Relaxed point defects in C (Immm)

Each is one defect in a periodic cell, named by the atoms that it adds and removes. Nearby atoms may have rearranged, and its site needn't be the most stable one. Unless it was free, the lattice is the bulk crystal's, which may come from another functional.

N in place of one C atom (C239N, charge +1), relaxed in r2SCAN+rVV10:
240
Lattice="-9.0028 9.1036 0 9.0028 9.1036 0 0 0 -15.0031" pbc="T T T"
C -3.707 3.75 -15
C 3.71 3.752 -14.999
C -5.292 5.352 -14.999
C -3.706 5.351 -15
C 3.71 5.353 -14.999
C -3.707 12.855 -15
C 3.71 12.854 -14.999
C -3.706 14.456 -15
C -6.729 7.151 -14.264
C -2.271 7.151 -14.264
C 2.274 7.151 -14.264
C 6.732 7.152 -14.264
C -6.728 11.055 -14.264
C -2.271 11.056 -14.265
C 2.274 11.055 -14.264
C 6.732 11.055 -14.265
C 0.002 0.792 -14.203
C 0.002 8.311 -14.203
C 0.002 9.896 -14.203
C 0.002 17.415 -14.203
C -3.006 3.098 -13.832
C 3.011 3.098 -13.83
C -3.008 6.005 -13.831
C 3.01 6.005 -13.831
C -3.007 12.202 -13.831
C 3.01 12.201 -13.831
C -3.006 15.109 -13.832
C 3.011 15.108 -13.83
C -1.17 1.499 -13.557
C 1.175 1.497 -13.556
C -1.171 7.605 -13.556
C 1.174 7.604 -13.556
C -1.171 10.603 -13.556
C 1.174 10.602 -13.556
C -1.17 16.708 -13.557
C 1.175 16.709 -13.555
C -2.582 3.815 -12.731
C 2.586 3.817 -12.73
C -2.583 5.286 -12.731
C 2.585 5.288 -12.73
C -2.583 12.92 -12.73
C 2.585 12.919 -12.73
C -2.582 14.391 -12.731
C 2.586 14.39 -12.73
C -0.721 2.253 -12.439
C 0.724 2.253 -12.439
C -0.721 6.85 -12.439
C 0.724 6.85 -12.439
C -0.721 11.357 -12.439
C 0.725 11.356 -12.439
C -0.722 15.954 -12.439
C 0.724 15.954 -12.438
C -1.417 3.387 -12.016
C 1.421 3.386 -12.013
C -1.419 5.716 -12.013
C 1.42 5.716 -12.015
C -1.419 12.49 -12.013
C 1.42 12.491 -12.016
C -1.417 14.819 -12.016
C 1.421 14.82 -12.012
C -0.694 4.551 -11.569
C 0.696 4.552 -11.57
C -0.694 13.655 -11.569
C 0.696 13.654 -11.57
N -5.177 9.102 -10.856
C 3.809 9.103 -10.929
C 5.199 9.103 -10.93
C -3.816 9.102 -10.84
C -3.083 7.934 -10.468
C 3.086 7.939 -10.485
C 5.922 7.939 -10.483
C -3.083 10.271 -10.468
C 3.086 10.267 -10.484
C 5.922 10.267 -10.483
C -5.894 7.957 -10.433
C -5.894 10.248 -10.433
C 3.781 6.805 -10.06
C 5.226 6.805 -10.06
C 3.781 11.401 -10.059
C 5.226 11.4 -10.059
C -5.207 6.812 -10.048
C -3.772 6.802 -10.042
C -5.208 11.392 -10.048
C -3.773 11.402 -10.042
C -7.067 8.375 -9.756
C -1.906 8.366 -9.771
C 1.922 8.367 -9.767
C 7.085 8.368 -9.765
C -7.067 9.83 -9.755
C -1.907 9.838 -9.772
C 1.922 9.838 -9.767
C 7.085 9.838 -9.766
C -5.671 6.048 -8.943
C -3.322 6.032 -8.94
C 3.33 6.051 -8.944
C 5.675 6.051 -8.943
C -5.672 12.157 -8.943
C -3.321 12.172 -8.941
C 3.33 12.155 -8.943
C 5.675 12.153 -8.941
C -7.507 7.643 -8.666
C 1.495 7.648 -8.669
C 7.511 7.647 -8.668
C -1.488 7.652 -8.67
C -7.508 10.563 -8.666
C -1.489 10.553 -8.671
C 1.495 10.557 -8.668
C 7.511 10.558 -8.667
C -4.5 5.335 -8.299
C 4.502 5.347 -8.295
C -4.499 12.87 -8.3
C 4.502 12.858 -8.294
C -2.227 2.6 -8.233
C 2.233 2.598 -8.232
C -2.235 6.507 -8.229
C 2.231 6.503 -8.235
C -2.234 11.698 -8.229
C 2.231 11.703 -8.234
C -2.227 15.604 -8.235
C 2.234 15.608 -8.232
C -0.792 0.8 -7.499
C 0.794 0.802 -7.502
C -0.789 8.302 -7.501
C 0.796 8.302 -7.501
C 8.21 8.302 -7.499
C -0.789 9.904 -7.501
C 0.797 9.903 -7.5
C 0.793 17.403 -7.502
C -2.228 2.6 -6.762
C 2.224 2.605 -6.761
C -2.222 6.499 -6.762
C 2.23 6.501 -6.764
C -2.222 11.706 -6.763
C 2.23 11.704 -6.763
C -2.228 15.605 -6.763
C 2.224 15.6 -6.761
C -4.502 5.342 -6.706
C 4.503 5.344 -6.703
C -4.501 12.864 -6.707
C 4.503 12.861 -6.702
C -7.51 7.647 -6.332
C -1.49 7.649 -6.334
C 1.495 7.647 -6.332
C 7.511 7.647 -6.331
C -7.511 10.558 -6.333
C -1.49 10.556 -6.334
C 1.495 10.558 -6.331
C 7.511 10.557 -6.33
C -5.674 6.049 -6.059
C 5.675 6.048 -6.055
C -3.331 6.053 -6.06
C 3.331 6.051 -6.056
C -5.674 12.157 -6.06
C -3.331 12.152 -6.061
C 3.331 12.155 -6.055
C 5.675 12.156 -6.054
C -7.085 8.368 -5.235
C -1.915 8.369 -5.236
C 1.921 8.367 -5.233
C 7.084 8.367 -5.233
C -7.085 9.838 -5.235
C -1.915 9.838 -5.235
C 1.921 9.837 -5.233
C 7.084 9.838 -5.232
C -5.223 6.803 -4.943
C -3.778 6.804 -4.942
C 3.78 6.804 -4.939
C 5.226 6.804 -4.939
C -5.224 11.403 -4.943
C -3.779 11.402 -4.942
C 3.78 11.4 -4.938
C 5.225 11.401 -4.938
C -5.92 7.938 -4.522
C -3.081 7.94 -4.523
C 3.084 7.938 -4.516
C 5.921 7.938 -4.516
C -5.92 10.267 -4.523
C -3.081 10.267 -4.522
C 3.084 10.266 -4.516
C 5.921 10.267 -4.515
C -5.195 9.103 -4.08
C -3.804 9.103 -4.076
C 3.807 9.102 -4.069
C 5.197 9.102 -4.071
C -0.692 4.551 -3.424
C 0.698 4.552 -3.425
C -0.692 13.655 -3.424
C 0.698 13.655 -3.425
C -1.416 3.387 -2.98
C 1.421 3.388 -2.979
C -1.416 5.716 -2.979
C 1.421 5.716 -2.98
C -1.416 12.491 -2.98
C 1.421 12.491 -2.979
C -1.417 14.82 -2.98
C 1.421 14.819 -2.979
C -0.72 2.253 -2.557
C 0.725 2.253 -2.556
C -0.72 6.85 -2.556
C 0.725 6.85 -2.556
C -0.72 11.357 -2.556
C 0.725 11.356 -2.557
C -0.721 15.954 -2.556
C 0.724 15.953 -2.556
C -2.581 3.815 -2.266
C 2.586 3.817 -2.264
C -2.581 5.286 -2.265
C 2.586 5.287 -2.264
C -2.582 12.92 -2.265
C 2.586 12.919 -2.264
C -2.581 14.391 -2.265
C 2.586 14.39 -2.264
C -1.17 1.499 -1.44
C 1.174 1.499 -1.439
C -1.17 7.605 -1.439
C 1.174 7.604 -1.439
C -1.17 10.603 -1.439
C 1.174 10.602 -1.439
C -1.17 16.709 -1.439
C 1.174 16.707 -1.439
C -3.006 3.098 -1.165
C 3.011 3.097 -1.165
C -3.007 6.005 -1.165
C 3.01 6.006 -1.164
C -3.007 12.202 -1.165
C 3.011 12.2 -1.164
C -3.007 15.109 -1.165
C 3.011 15.109 -1.164
C 0.002 0.791 -0.792
C 0.002 8.311 -0.792
C 0.002 9.895 -0.792
C 0.002 17.415 -0.793
C -6.727 7.153 -0.732
C -2.272 7.152 -0.733
C 2.275 7.153 -0.732
C 6.732 7.152 -0.733
C -6.727 11.054 -0.733
C -2.271 11.055 -0.733
C 2.275 11.054 -0.732
C 6.732 11.055 -0.733

N in place of one C atom (C239N, atomic moments summing to 0.6 μB), loosely relaxed in r2SCAN+rVV10:
240
Lattice="-9.0028 9.1036 0 9.0028 9.1036 0 0 0 -15.0031" pbc="T T T"
C -3.706 3.751 -14.999
C 3.71 3.751 -14.998
C -5.292 5.353 -14.998
C -3.705 5.352 -14.999
C 3.711 5.352 -14.998
C -3.706 12.854 -14.999
C 3.71 12.855 -14.998
C -3.705 14.455 -14.999
C -6.728 7.152 -14.263
C -2.27 7.153 -14.263
C 2.274 7.151 -14.263
C 6.733 7.152 -14.263
C -6.728 11.054 -14.264
C -2.27 11.055 -14.264
C 2.274 11.055 -14.263
C 6.733 11.055 -14.264
C 0.002 0.792 -14.202
C 0.003 8.311 -14.202
C 0.002 9.896 -14.202
C 0.002 17.415 -14.202
C -3.005 3.098 -13.831
C 3.011 3.097 -13.83
C -3.006 6.006 -13.83
C 3.01 6.004 -13.83
C -3.006 12.201 -13.831
C 3.01 12.201 -13.83
C -3.006 15.109 -13.831
C 3.011 15.109 -13.83
C -1.17 1.5 -13.556
C 1.176 1.497 -13.555
C -1.17 7.605 -13.555
C 1.174 7.604 -13.555
C -1.17 10.603 -13.556
C 1.175 10.602 -13.555
C -1.17 16.708 -13.556
C 1.175 16.709 -13.555
C -2.58 3.816 -12.731
C 2.586 3.816 -12.73
C -2.581 5.287 -12.731
C 2.585 5.287 -12.73
C -2.581 12.92 -12.731
C 2.585 12.92 -12.73
C -2.58 14.39 -12.731
C 2.585 14.391 -12.73
C -0.72 2.253 -12.439
C 0.725 2.252 -12.439
C 0.724 6.85 -12.438
C -0.721 6.85 -12.438
C -0.72 11.357 -12.438
C 0.725 11.357 -12.439
C -0.721 15.954 -12.438
C 0.724 15.954 -12.438
C -1.416 3.387 -12.016
C 1.421 3.386 -12.014
C -1.417 5.716 -12.015
C 1.42 5.716 -12.015
C -1.417 12.49 -12.014
C 1.42 12.491 -12.016
C -1.416 14.819 -12.016
C 1.421 14.821 -12.013
C -0.693 4.551 -11.569
C 0.697 4.552 -11.57
C -0.693 13.655 -11.569
C 0.697 13.655 -11.57
N -5.194 9.102 -10.896
C -3.803 9.102 -10.872
C 3.808 9.103 -10.927
C 5.199 9.103 -10.928
C -3.086 7.944 -10.461
C 3.085 7.939 -10.481
C 5.922 7.94 -10.482
C -3.086 10.261 -10.461
C 3.085 10.267 -10.48
C 5.922 10.267 -10.482
C -5.889 7.965 -10.427
C -5.889 10.24 -10.427
C 3.781 6.805 -10.057
C 5.226 6.805 -10.057
C 3.78 11.401 -10.056
C 5.225 11.4 -10.057
C -5.206 6.818 -10.04
C -3.763 6.801 -10.038
C -5.207 11.387 -10.04
C -3.764 11.403 -10.038
C -1.905 8.371 -9.76
C 1.921 8.368 -9.765
C 7.086 8.368 -9.765
C -1.905 9.835 -9.76
C 1.921 9.838 -9.764
C 7.085 9.838 -9.765
C -7.062 8.377 -9.747
C -7.063 9.827 -9.747
C -3.317 6.035 -8.943
C 3.33 6.049 -8.942
C 5.675 6.049 -8.942
C -5.673 6.053 -8.944
C -5.674 12.154 -8.945
C -3.317 12.169 -8.943
C 3.329 12.158 -8.941
C 5.675 12.155 -8.94
C -7.511 7.638 -8.662
C -1.482 7.645 -8.664
C 1.497 7.649 -8.665
C 7.51 7.648 -8.666
C -7.511 10.568 -8.662
C -1.482 10.56 -8.664
C 1.497 10.557 -8.665
C 7.51 10.557 -8.665
C -4.499 5.341 -8.298
C 4.503 5.344 -8.294
C -4.498 12.864 -8.299
C 4.503 12.861 -8.294
C -2.227 2.6 -8.232
C 2.221 2.602 -8.231
C -2.214 6.496 -8.228
C 2.231 6.502 -8.233
C -2.214 11.708 -8.228
C 2.23 11.705 -8.232
C -2.227 15.604 -8.234
C 2.221 15.604 -8.231
C 0.792 0.802 -7.5
C -0.786 8.302 -7.496
C 0.799 8.302 -7.497
C 8.208 8.303 -7.498
C -0.785 9.905 -7.496
C 0.799 9.903 -7.497
C 8.21 9.903 -7.498
C 0.791 17.403 -7.5
C -2.228 2.6 -6.762
C 2.218 2.608 -6.763
C -2.218 6.497 -6.766
C 2.23 6.502 -6.763
C -2.218 11.708 -6.765
C 2.23 11.705 -6.761
C -2.227 15.605 -6.763
C 2.218 15.599 -6.763
C -4.499 5.345 -6.705
C 4.502 5.343 -6.702
C -4.498 12.861 -6.706
C 4.502 12.863 -6.701
C -7.514 7.646 -6.33
C -1.487 7.647 -6.33
C 1.497 7.649 -6.329
C 7.51 7.648 -6.331
C -7.515 10.561 -6.33
C -1.488 10.558 -6.33
C 1.496 10.557 -6.329
C 7.51 10.556 -6.331
C -5.675 6.049 -6.06
C -3.325 6.048 -6.055
C 3.33 6.049 -6.054
C 5.677 6.046 -6.054
C -5.675 12.158 -6.061
C -3.326 12.156 -6.056
C 3.33 12.158 -6.053
C 5.675 12.158 -6.053
C -7.088 8.369 -5.234
C -1.913 8.369 -5.234
C 1.921 8.367 -5.23
C 7.086 8.368 -5.232
C -7.088 9.837 -5.235
C -1.913 9.837 -5.234
C 1.921 9.837 -5.23
C 7.085 9.837 -5.231
C -5.225 11.399 -4.95
C -5.224 6.807 -4.95
C -3.777 6.808 -4.948
C 3.782 6.805 -4.939
C 5.227 6.804 -4.94
C -3.778 11.398 -4.948
C 3.78 11.401 -4.938
C 5.225 11.401 -4.938
C -5.919 7.942 -4.521
C -3.082 7.943 -4.519
C 3.085 7.938 -4.514
C 5.922 7.939 -4.516
C -5.919 10.264 -4.522
C -3.082 10.264 -4.518
C 3.085 10.266 -4.514
C 5.921 10.266 -4.515
C -5.201 9.103 -4.072
C -3.802 9.103 -4.072
C 3.808 9.102 -4.068
C 5.199 9.102 -4.069
C -0.692 4.552 -3.423
C 0.698 4.552 -3.424
C -0.692 13.655 -3.423
C 0.698 13.655 -3.424
C -1.416 3.387 -2.979
C 1.421 3.388 -2.978
C -1.416 5.716 -2.978
C 1.421 5.716 -2.978
C -1.416 12.49 -2.979
C 1.421 12.491 -2.978
C -1.416 14.819 -2.978
C 1.421 14.819 -2.978
C -0.719 2.253 -2.556
C 0.726 2.253 -2.555
C 0.725 6.85 -2.555
C -0.72 6.851 -2.555
C -0.719 11.356 -2.556
C 0.726 11.356 -2.556
C -0.72 15.953 -2.555
C 0.725 15.953 -2.555
C -2.58 3.816 -2.264
C 2.586 3.816 -2.262
C -2.58 5.287 -2.263
C 2.585 5.287 -2.263
C -2.58 12.919 -2.264
C 2.586 12.92 -2.262
C -2.58 14.39 -2.263
C 2.585 14.39 -2.263
C -1.169 1.499 -1.439
C 1.175 1.498 -1.438
C -1.17 7.605 -1.439
C 1.175 7.603 -1.438
C -1.169 10.603 -1.439
C 1.175 10.602 -1.439
C -1.17 16.709 -1.439
C 1.175 16.707 -1.438
C -3.006 3.098 -1.164
C 3.011 3.097 -1.164
C -3.006 6.006 -1.164
C 3.011 6.005 -1.163
C -3.006 12.201 -1.164
C 3.011 12.2 -1.163
C -3.006 15.109 -1.164
C 3.011 15.109 -1.164
C 0.003 0.791 -0.792
C 0.003 8.311 -0.792
C 0.002 9.895 -0.792
C 0.003 17.415 -0.792
C -6.727 7.153 -0.731
C -2.27 7.153 -0.732
C 2.275 7.152 -0.731
C 6.733 7.152 -0.731
C -6.727 11.053 -0.732
C -2.27 11.055 -0.732
C 2.275 11.054 -0.732
C 6.733 11.056 -0.732
